Relaxed structures from a DFT study of the etch step *Mg + *OH + HCl(g) → *Mg-Cl + H2O(g) (HCl turning OH into H2O) on hydroxylated MgO(111), with 13.1 bridging OH per nm²

They can include metastable forms, forms that only their symmetry keeps from distorting, and reference structures, such as a clean host or a free molecule. Many lattices were held, and may come from another functional. Learned potentials proposed many of the starting structures, and made any amorphous part.

A slab (1 Cl, 25 H, 36 Mg and 48 O atoms), relaxed in r2SCAN+rVV10 with the first 36 atoms held:
110
Lattice="10.2758 0 0 -5.1379 8.8991 0 0 0 22.5" pbc="T T F"
H 0.854 1.482 6
H 5.992 1.482 6
H 3.423 2.966 6
H 8.561 2.966 6
H 0.854 4.449 6
H 5.992 4.449 6
H -1.714 5.932 6
H 3.423 5.932 6
H 0.854 7.415 6
H 5.992 7.415 6
H -1.715 8.898 6
H 3.424 8.898 6
O 0.855 1.48 6.954
O 5.993 1.48 6.954
O 3.424 2.963 6.954
O 8.562 2.963 6.954
O 0.855 4.446 6.954
O 5.993 4.446 6.954
O -1.714 5.929 6.954
O 3.424 5.929 6.954
O 0.855 7.412 6.954
O 5.993 7.412 6.954
O -1.714 8.896 6.954
O 3.424 8.896 6.954
Mg 2.567 1.48 8.017
Mg 7.705 1.48 8.017
Mg -0.002 2.963 8.017
Mg 5.136 2.963 8.017
Mg 2.567 4.446 8.017
Mg 7.705 4.446 8.017
Mg -0.002 5.93 8.017
Mg 5.136 5.93 8.017
Mg -2.57 7.413 8.017
Mg 2.567 7.413 8.017
Mg -0.002 8.896 8.017
Mg 5.136 8.896 8.017
O 4.281 1.482 9.227
O 9.419 1.479 9.229
O 1.711 2.962 9.228
O 6.853 2.97 9.236
O -0.858 4.448 9.239
O 4.278 4.447 9.229
O 1.703 5.929 9.237
O 6.851 5.93 9.239
O -0.859 7.41 9.237
O 4.279 7.412 9.228
O -3.423 8.889 9.237
O 1.712 8.897 9.227
Mg 3.426 0.003 10.439
Mg 0.857 1.476 10.445
Mg 5.995 1.483 10.439
Mg 3.422 2.964 10.442
Mg 8.563 2.956 10.441
Mg 0.86 4.441 10.442
Mg 5.986 4.444 10.441
Mg -1.714 5.93 10.449
Mg 3.419 5.929 10.445
Mg 0.859 7.418 10.439
Mg 5.985 7.415 10.442
Mg 3.425 8.895 10.442
O 5.14 0.003 11.623
O 2.568 1.476 11.64
O 7.707 1.485 11.643
O 0.003 2.954 11.636
O 5.14 2.967 11.643
O 2.56 4.446 11.647
O 5.126 5.929 11.636
O 2.563 7.412 11.64
O 5.139 8.89 11.648
O -2.556 4.471 11.685
O -0.031 5.932 11.689
O -2.554 7.389 11.689
Mg -0.827 4.391 12.834
Mg 6.785 5.928 12.834
Mg -0.824 7.471 12.845
Mg 1.714 0 12.887
Mg 6.854 0.001 12.86
Mg 4.282 1.487 12.86
Mg 9.419 1.466 12.879
Mg 1.718 2.955 12.882
Mg 6.842 2.951 12.887
Mg 4.267 4.44 12.878
Mg 1.712 5.934 12.886
Mg 4.27 7.414 12.882
O 3.429 0.005 13.905
O 0.851 1.48 13.921
O 5.985 1.467 13.918
O 3.425 2.956 13.919
O 8.564 2.955 13.903
O 0.855 4.439 13.906
O 5.983 4.444 13.902
O 3.424 5.926 13.92
O 0.859 7.42 13.905
O 5.986 7.409 13.907
O 3.417 8.893 13.919
H -1.703 3.085 14.85
H 0.723 4.526 14.849
H 6.099 4.519 14.847
Cl -1.74 5.89 14.816
H -4.142 7.339 14.848
H 3.558 0.03 14.855
H 8.536 0.007 14.874
H 5.929 1.373 14.868
H 0.866 1.476 14.876
H 3.442 2.946 14.873
H 3.412 5.939 14.875
H 0.818 7.544 14.855
H -0.867 7.392 16.062
O -0.426 8.156 16.494
H -0.526 7.998 17.437

A slab (1 Cl, 25 H, 36 Mg and 48 O atoms), relaxed in r2SCAN+rVV10 with the first 36 atoms held:
110
Lattice="10.2758 0 0 -5.1379 8.8991 0 0 0 22.5" pbc="T T F"
H 0.854 1.482 6
H 5.992 1.482 6
H 3.423 2.966 6
H 8.561 2.966 6
H 0.854 4.449 6
H 5.992 4.449 6
H -1.714 5.932 6
H 3.423 5.932 6
H 0.854 7.415 6
H 5.992 7.415 6
H -1.715 8.898 6
H 3.424 8.898 6
O 0.855 1.48 6.954
O 5.993 1.48 6.954
O 3.424 2.963 6.954
O 8.562 2.963 6.954
O 0.855 4.446 6.954
O 5.993 4.446 6.954
O -1.714 5.929 6.954
O 3.424 5.929 6.954
O 0.855 7.412 6.954
O 5.993 7.412 6.954
O -1.714 8.896 6.954
O 3.424 8.896 6.954
Mg 2.567 1.48 8.017
Mg 7.705 1.48 8.017
Mg -0.002 2.963 8.017
Mg 5.136 2.963 8.017
Mg 2.567 4.446 8.017
Mg 7.705 4.446 8.017
Mg -0.002 5.93 8.017
Mg 5.136 5.93 8.017
Mg -2.57 7.413 8.017
Mg 2.567 7.413 8.017
Mg -0.002 8.896 8.017
Mg 5.136 8.896 8.017
O 4.282 1.481 9.228
O 9.418 1.48 9.227
O 1.711 2.963 9.227
O 6.853 2.969 9.237
O -0.858 4.447 9.239
O 4.278 4.447 9.229
O 1.704 5.93 9.237
O 6.851 5.93 9.238
O -0.859 7.411 9.238
O 4.278 7.411 9.227
O -3.423 8.889 9.235
O 1.711 8.898 9.229
Mg 3.428 0.004 10.439
Mg 0.856 1.478 10.439
Mg 5.995 1.483 10.444
Mg 3.423 2.964 10.443
Mg 8.563 2.955 10.44
Mg 0.861 4.44 10.441
Mg 5.987 4.445 10.442
Mg -1.714 5.93 10.449
Mg 3.419 5.929 10.444
Mg 0.858 7.418 10.443
Mg 5.985 7.413 10.437
Mg 3.423 8.897 10.442
O 5.14 0.004 11.637
O 2.57 1.478 11.635
O 7.708 1.484 11.647
O 0.006 2.951 11.636
O 5.14 2.969 11.646
O 2.561 4.446 11.647
O 5.128 5.93 11.635
O 2.56 7.413 11.645
O 5.137 8.892 11.633
O -2.556 4.471 11.685
O -0.031 5.929 11.686
O -2.556 7.386 11.686
Mg -0.824 4.388 12.827
Mg 6.785 5.933 12.848
Mg -0.829 7.468 12.849
Mg 6.857 0.002 12.88
Mg 4.281 1.488 12.871
Mg 9.425 1.466 12.881
Mg 1.719 2.949 12.883
Mg 6.848 2.958 12.882
Mg 4.271 4.442 12.879
Mg 1.716 5.928 12.882
Mg 4.272 7.416 12.868
Mg -3.429 8.898 12.858
O 3.424 0.005 13.901
O 0.859 1.47 13.923
O 5.992 1.478 13.919
O 3.426 2.959 13.922
O 8.568 2.955 13.903
O 0.858 4.437 13.903
O 5.986 4.444 13.909
O 3.427 5.929 13.918
O 0.86 7.416 13.909
O 5.983 7.415 13.899
O 3.426 8.891 13.921
H -1.678 3.09 14.848
H 0.727 4.479 14.849
Cl -1.693 5.892 14.808
H 3.329 0.031 14.853
H 8.573 0.001 14.876
H 0.918 1.363 14.871
H 5.977 1.477 14.873
H 3.421 2.966 14.876
H 6.102 4.554 14.851
H 3.446 5.952 14.873
H 0.715 7.372 14.853
H -4.275 7.512 14.852
H -2.582 7.39 16.018
O -3.023 8.129 16.491
H -2.913 7.918 17.423

A slab (1 Cl, 25 H, 36 Mg and 48 O atoms), relaxed in r2SCAN+rVV10 with the first 36 atoms held:
110
Lattice="10.2758 0 0 -5.1379 8.8991 0 0 0 22.5" pbc="T T F"
H 0.854 1.482 6
H 5.992 1.482 6
H 3.423 2.966 6
H 8.561 2.966 6
H 0.854 4.449 6
H 5.992 4.449 6
H -1.714 5.932 6
H 3.423 5.932 6
H 0.854 7.415 6
H 5.992 7.415 6
H -1.715 8.898 6
H 3.424 8.898 6
O 0.855 1.48 6.954
O 5.993 1.48 6.954
O 3.424 2.963 6.954
O 8.562 2.963 6.954
O 0.855 4.446 6.954
O 5.993 4.446 6.954
O -1.714 5.929 6.954
O 3.424 5.929 6.954
O 0.855 7.412 6.954
O 5.993 7.412 6.954
O -1.714 8.896 6.954
O 3.424 8.896 6.954
Mg 2.567 1.48 8.017
Mg 7.705 1.48 8.017
Mg -0.002 2.963 8.017
Mg 5.136 2.963 8.017
Mg 2.567 4.446 8.017
Mg 7.705 4.446 8.017
Mg -0.002 5.93 8.017
Mg 5.136 5.93 8.017
Mg -2.57 7.413 8.017
Mg 2.567 7.413 8.017
Mg -0.002 8.896 8.017
Mg 5.136 8.896 8.017
O 4.28 1.48 9.234
O 9.418 1.476 9.228
O 1.714 2.961 9.228
O 6.85 2.965 9.232
O -0.859 4.448 9.229
O 4.279 4.447 9.231
O 1.708 5.93 9.233
O 6.849 5.933 9.236
O -0.861 7.415 9.236
O 4.28 7.413 9.234
O -3.424 8.892 9.239
O 1.712 8.896 9.231
Mg 3.423 0.005 10.447
Mg 0.856 1.478 10.448
Mg 5.994 1.48 10.449
Mg 8.561 2.952 10.43
Mg 0.865 4.442 10.432
Mg 5.983 4.438 10.435
Mg -1.716 5.934 10.431
Mg 3.421 5.928 10.449
Mg 0.864 7.417 10.439
Mg 5.987 7.419 10.444
Mg 3.422 2.963 10.451
Mg 3.425 8.897 10.451
O 5.143 0 11.645
O 7.709 1.484 11.649
O 0.002 2.956 11.615
O -2.564 4.464 11.647
O 5.129 5.926 11.643
O 2.567 1.476 11.657
O 5.137 2.965 11.652
O 2.562 4.447 11.65
O -0.023 5.934 11.652
O -2.564 7.398 11.694
O 2.567 7.413 11.653
O -5.134 8.893 11.66
Mg -0.835 4.404 12.775
Mg 6.796 5.893 12.807
Mg -0.806 7.442 12.826
Mg 1.702 0.019 12.9
Mg -0.864 1.496 12.89
Mg 4.279 1.481 12.879
Mg 1.7 2.977 12.89
Mg 6.853 2.953 12.886
Mg 4.275 4.433 12.894
Mg 1.719 5.923 12.889
Mg 4.286 7.415 12.877
Mg 1.726 8.894 12.895
O 0.848 1.492 13.936
O 5.988 1.469 13.928
O -1.711 3.012 13.897
O 3.415 2.95 13.933
O 6.005 4.447 13.918
O 0.809 4.47 13.898
O 3.442 5.933 13.928
O -4.222 7.382 13.949
O 0.852 7.405 13.923
O -1.712 8.853 13.936
O 3.446 8.893 13.933
O -1.782 6.053 14.17
H -2.304 6.799 14.528
H -1.588 3.196 14.84
H 0.591 4.451 14.841
H 3.527 0.135 14.871
H 8.538 0.064 14.885
H 6.052 1.527 14.88
H 0.782 1.609 14.884
H 3.378 3.01 14.886
H 6.12 4.448 14.868
H 3.354 5.9 14.88
H 0.791 7.308 14.873
H 5.795 7.39 14.871
H -1.473 5.525 15.025
Cl -0.963 4.616 16.508

A slab (1 Cl, 23 H, 36 Mg and 47 O atoms), relaxed in r2SCAN+rVV10 with the first 36 atoms held:
107
Lattice="10.2758 0 0 -5.1379 8.8991 0 0 0 22.5" pbc="T T F"
H 0.854 1.482 6
H 5.992 1.482 6
H 3.423 2.966 6
H 8.561 2.966 6
H 0.854 4.449 6
H 5.992 4.449 6
H -1.714 5.932 6
H 3.423 5.932 6
H 0.854 7.415 6
H 5.992 7.415 6
H -1.714 8.898 6
H 3.424 8.898 6
O 0.855 1.48 6.954
O 5.993 1.48 6.954
O 3.424 2.963 6.954
O 8.562 2.963 6.954
O 0.855 4.446 6.954
O 5.993 4.446 6.954
O -1.714 5.929 6.954
O 3.424 5.929 6.954
O 0.855 7.412 6.954
O 5.993 7.412 6.954
O -1.714 8.896 6.954
O 3.424 8.896 6.954
Mg 2.567 1.48 8.016
Mg 7.705 1.48 8.016
Mg -0.002 2.963 8.016
Mg 5.136 2.963 8.016
Mg 2.567 4.446 8.016
Mg 7.705 4.446 8.016
Mg -0.002 5.93 8.016
Mg 5.136 5.93 8.016
Mg -2.57 7.413 8.016
Mg 2.567 7.413 8.016
Mg -0.002 8.896 8.016
Mg 5.136 8.896 8.016
O 6.852 0.002 9.236
O 4.278 1.48 9.228
O 9.417 1.481 9.236
O 1.704 2.963 9.236
O 6.85 2.963 9.236
O -0.859 4.446 9.236
O 4.278 4.446 9.229
O 1.711 5.931 9.228
O 6.852 5.924 9.235
O -0.857 7.414 9.228
O 4.281 7.412 9.229
O -3.426 8.894 9.229
Mg 0.859 1.474 10.44
Mg 5.985 1.479 10.44
Mg 3.42 2.963 10.443
Mg 8.561 2.963 10.443
Mg 5.985 4.448 10.439
Mg 0.859 4.452 10.439
Mg -1.712 5.936 10.439
Mg 3.423 5.929 10.444
Mg 0.856 7.416 10.443
Mg 5.994 7.41 10.443
Mg -1.714 8.896 10.444
Mg 3.426 8.889 10.439
O 5.139 0.003 11.645
O 2.561 1.479 11.646
O 5.126 2.963 11.636
O 2.561 4.447 11.646
O 0.003 5.938 11.635
O 5.139 5.924 11.645
O -2.567 7.407 11.645
O 2.571 7.418 11.646
O 5.141 8.888 11.636
O 7.719 1.504 11.676
O -0.03 2.963 11.676
O 7.719 4.423 11.677
Mg 9.445 1.432 12.834
Mg 6.794 2.963 12.834
Mg -0.831 4.493 12.834
Mg 4.271 1.477 12.879
Mg 1.714 2.963 12.876
Mg 4.271 4.448 12.879
Mg 1.717 5.935 12.879
Mg 6.847 5.933 12.876
Mg -0.856 7.421 12.877
Mg 4.282 7.403 12.878
Mg -3.421 8.89 12.878
Mg 1.709 8.893 12.876
O 0.858 1.474 13.905
O 5.986 1.479 13.905
O 3.423 2.963 13.919
O 5.987 4.447 13.906
O 0.858 4.451 13.905
O -1.712 5.935 13.905
O 3.424 5.929 13.921
O 0.854 7.413 13.919
O 5.992 7.412 13.919
O -1.715 8.895 13.921
O 3.426 8.89 13.905
H 8.575 0.161 14.845
H 0.704 1.548 14.845
H 6.128 1.574 14.846
Cl 8.562 2.962 14.766
H 0.705 4.375 14.845
H 6.13 4.351 14.846
H -1.699 5.764 14.845
H 3.417 2.962 14.874
H 3.427 5.933 14.875
H 0.852 7.419 14.873
H 5.995 7.407 14.874
H -1.716 8.893 14.875

A slab (1 Cl, 25 H, 36 Mg and 48 O atoms), relaxed in r2SCAN+rVV10 with the first 36 atoms held:
110
Lattice="10.2758 0 0 -5.1379 8.8991 0 0 0 22.5" pbc="T T F"
H 0.854 1.482 6
H 5.992 1.482 6
H 3.423 2.966 6
H 8.561 2.966 6
H 0.854 4.449 6
H 5.992 4.449 6
H -1.714 5.932 6
H 3.423 5.932 6
H 0.854 7.415 6
H 5.992 7.415 6
H -1.715 8.898 6
H 3.424 8.898 6
O 0.855 1.48 6.954
O 5.993 1.48 6.954
O 3.424 2.963 6.954
O 8.562 2.963 6.954
O 0.855 4.446 6.954
O 5.993 4.446 6.954
O -1.714 5.929 6.954
O 3.424 5.929 6.954
O 0.855 7.412 6.954
O 5.993 7.412 6.954
O -1.714 8.896 6.954
O 3.424 8.896 6.954
Mg 2.567 1.48 8.017
Mg 7.705 1.48 8.017
Mg -0.002 2.963 8.017
Mg 5.136 2.963 8.017
Mg 2.567 4.446 8.017
Mg 7.705 4.446 8.017
Mg -0.002 5.93 8.017
Mg 5.136 5.93 8.017
Mg -2.57 7.413 8.017
Mg 2.567 7.413 8.017
Mg -0.002 8.896 8.017
Mg 5.136 8.896 8.017
O 4.282 1.477 9.238
O 9.419 1.48 9.229
O 1.712 2.961 9.229
O 6.848 2.963 9.232
O -0.857 4.449 9.231
O 4.283 4.444 9.232
O 1.712 5.931 9.23
O 6.846 5.929 9.232
O -0.859 7.416 9.234
O 4.278 7.412 9.235
O -3.428 8.896 9.233
O 1.71 8.896 9.236
Mg 3.417 0.001 10.445
Mg 8.577 0 10.432
Mg 0.857 1.481 10.45
Mg 5.988 1.489 10.44
Mg -1.712 2.966 10.443
Mg 0.855 4.439 10.434
Mg -1.723 5.925 10.437
Mg 3.432 5.924 10.437
Mg 0.85 7.413 10.43
Mg 3.423 2.962 10.451
Mg 5.991 4.447 10.453
Mg 5.991 7.41 10.452
O 7.713 1.487 11.638
O -0.001 2.965 11.642
O 2.571 4.444 11.628
O 7.704 4.446 11.647
O 0.006 5.952 11.645
O -2.579 7.408 11.641
O 2.57 1.476 11.655
O 5.137 2.955 11.663
O 5.128 5.927 11.66
O 2.552 7.413 11.656
O 0.012 8.886 11.686
O 5.133 8.894 11.653
Mg 6.913 0.024 12.784
Mg 1.724 5.901 12.8
Mg -0.915 7.387 12.826
Mg -0.844 1.483 12.888
Mg 4.263 1.489 12.898
Mg 1.702 2.978 12.891
Mg 6.845 2.955 12.873
Mg -0.861 4.438 12.87
Mg 4.269 4.454 12.896
Mg 6.853 5.912 12.903
Mg 4.29 7.405 12.896
Mg -3.431 8.896 12.882
O 0.862 1.481 13.93
O 8.547 2.949 13.927
O 3.42 2.968 13.934
O 5.983 4.417 13.934
O 0.854 4.489 13.886
O -1.701 5.923 13.926
O 3.373 5.95 13.922
O -4.276 7.406 13.931
O -1.696 8.875 13.928
O 3.41 8.888 13.911
O 5.99 1.383 13.953
O 0.76 7.511 14.154
H 0.496 8.396 14.487
H 0.807 4.654 14.84
H 0.832 1.536 14.884
H 6.124 1.644 14.865
H 3.343 3.026 14.886
H -1.636 3.071 14.871
H 6.022 4.495 14.886
H -1.477 5.921 14.863
H 3.229 5.917 14.869
H 6.004 7.389 14.887
H -1.822 8.815 14.875
H 3.356 8.866 14.865
H 0.715 6.92 15.033
Cl 0.478 6.016 16.549

A slab (1 Cl, 23 H, 36 Mg and 47 O atoms), relaxed in r2SCAN+rVV10 with the first 36 atoms held:
107
Lattice="10.2758 0 0 -5.1379 8.8991 0 0 0 22.5" pbc="T T F"
H 0.854 1.482 6
H 5.992 1.482 6
H 3.423 2.966 6
H 8.561 2.966 6
H 0.854 4.449 6
H 5.992 4.449 6
H -1.714 5.932 6
H 3.423 5.932 6
H 0.854 7.415 6
H 5.992 7.415 6
H -1.715 8.898 6
H 3.424 8.898 6
O 0.855 1.48 6.954
O 5.993 1.48 6.954
O 3.424 2.963 6.954
O 8.562 2.963 6.954
O 0.855 4.446 6.954
O 5.993 4.446 6.954
O -1.714 5.929 6.954
O 3.424 5.929 6.954
O 0.855 7.412 6.954
O 5.993 7.412 6.954
O -1.714 8.896 6.954
O 3.424 8.896 6.954
Mg 2.567 1.48 8.017
Mg 7.705 1.48 8.017
Mg -0.002 2.963 8.017
Mg 5.136 2.963 8.017
Mg 2.567 4.446 8.017
Mg 7.705 4.446 8.017
Mg -0.002 5.93 8.017
Mg 5.136 5.93 8.017
Mg -2.57 7.413 8.017
Mg 2.567 7.413 8.017
Mg -0.002 8.896 8.017
Mg 5.136 8.896 8.017
O 4.284 1.473 9.242
O 9.42 1.48 9.226
O 1.717 2.959 9.226
O 6.848 2.964 9.224
O 4.283 4.443 9.232
O -0.853 4.454 9.228
O 1.715 5.931 9.237
O 6.842 5.932 9.226
O -0.858 7.416 9.236
O 4.271 7.412 9.243
O -3.432 8.898 9.232
O 1.71 8.894 9.241
Mg 3.404 0.006 10.439
Mg 8.581 0.006 10.436
Mg 5.992 1.501 10.433
Mg -1.71 2.97 10.442
Mg 0.858 4.427 10.426
Mg -1.732 5.923 10.424
Mg 3.44 5.918 10.441
Mg 0.855 7.413 10.435
Mg 0.857 1.48 10.458
Mg 3.427 2.955 10.46
Mg 5.992 4.448 10.455
Mg 5.983 7.413 10.46
O 7.717 1.499 11.612
O 0.009 2.97 11.627
O 2.578 4.425 11.626
O -2.571 4.458 11.622
O -2.594 7.413 11.62
O 2.573 1.467 11.666
O 5.143 2.953 11.662
O 5.121 5.927 11.667
O 0.021 5.968 11.658
O 2.528 7.413 11.702
O 0.018 8.863 11.699
O 5.125 8.895 11.667
Mg 6.909 0.1 12.76
Mg 1.752 5.819 12.771
Mg -0.976 7.397 12.769
Mg 1.705 0.008 12.917
Mg -0.853 1.496 12.898
Mg 4.277 1.484 12.918
Mg 1.694 2.97 12.915
Mg 6.86 2.976 12.894
Mg -0.864 4.44 12.861
Mg 4.295 4.447 12.918
Mg -3.414 5.918 12.903
Mg 4.286 7.41 12.931
O 6.005 1.409 13.92
O 0.849 1.484 13.949
O 3.421 2.967 13.934
O 8.555 2.954 13.901
O 6.002 4.444 13.947
O 0.854 4.514 13.909
O -1.662 5.967 13.895
O 3.351 5.951 13.925
O -4.273 7.408 13.938
O -1.658 8.851 13.921
O 3.354 8.871 13.923
H -1.583 3.223 14.833
H 0.552 4.497 14.838
H -1.543 5.702 14.831
H 8.511 0.123 14.868
H 6.134 1.504 14.863
H 0.762 1.623 14.893
H 3.388 2.98 14.89
H 6.191 4.441 14.887
H 3.265 5.835 14.871
H -4.194 7.34 14.889
H -1.709 8.745 14.87
Cl -0.958 4.441 16.465
